Relaxed crystal structures

HoSbTe3 (R3m), relaxed in r2SCAN+D4:
{"group": "R3m", "cell": {"a": 4.307, "c": 31.19}, "sites": [["Ho", "3a", 0, 0, 0], ["Sb", "3a", 0, 0, 0.2037], ["Te", "3a", 0, 0, 0.3855], ["Te", "3a", 0, 0, 0.6049], ["Te", "3a", 0, 0, 0.8182]]}

HoSbTe3 (R-3m), relaxed in r2SCAN+D4:
{"group": "R-3m", "cell": {"a": 4.322, "c": 62.995}, "sites": [["Ho", "6c", 0, 0, 0.4478], ["Sb", "6c", 0, 0, 0.0508], ["Te", "6c", 0, 0, 0.3582], ["Te", "6c", 0, 0, 0.7496], ["Te", "6c", 0, 0, 0.1395]]}

AgSb2Te4 (R-3m), relaxed in r2SCAN+D4:
{"group": "R-3m", "cell": {"a": 4.227, "c": 40.803}, "sites": [["Ag", "3a", 0, 0, 0], ["Sb", "6c", 0, 0, 0.4206], ["Te", "6c", 0, 0, 0.1298], ["Te", "6c", 0, 0, 0.2931]]}

ZnSb2Te4 (R-3m), relaxed in r2SCAN+D4:
{"group": "R-3m", "cell": {"a": 4.24, "c": 40.818}, "sites": [["Zn", "3a", 0, 0, 0], ["Sb", "6c", 0, 0, 0.4205], ["Te", "6c", 0, 0, 0.1286], ["Te", "6c", 0, 0, 0.296]]}
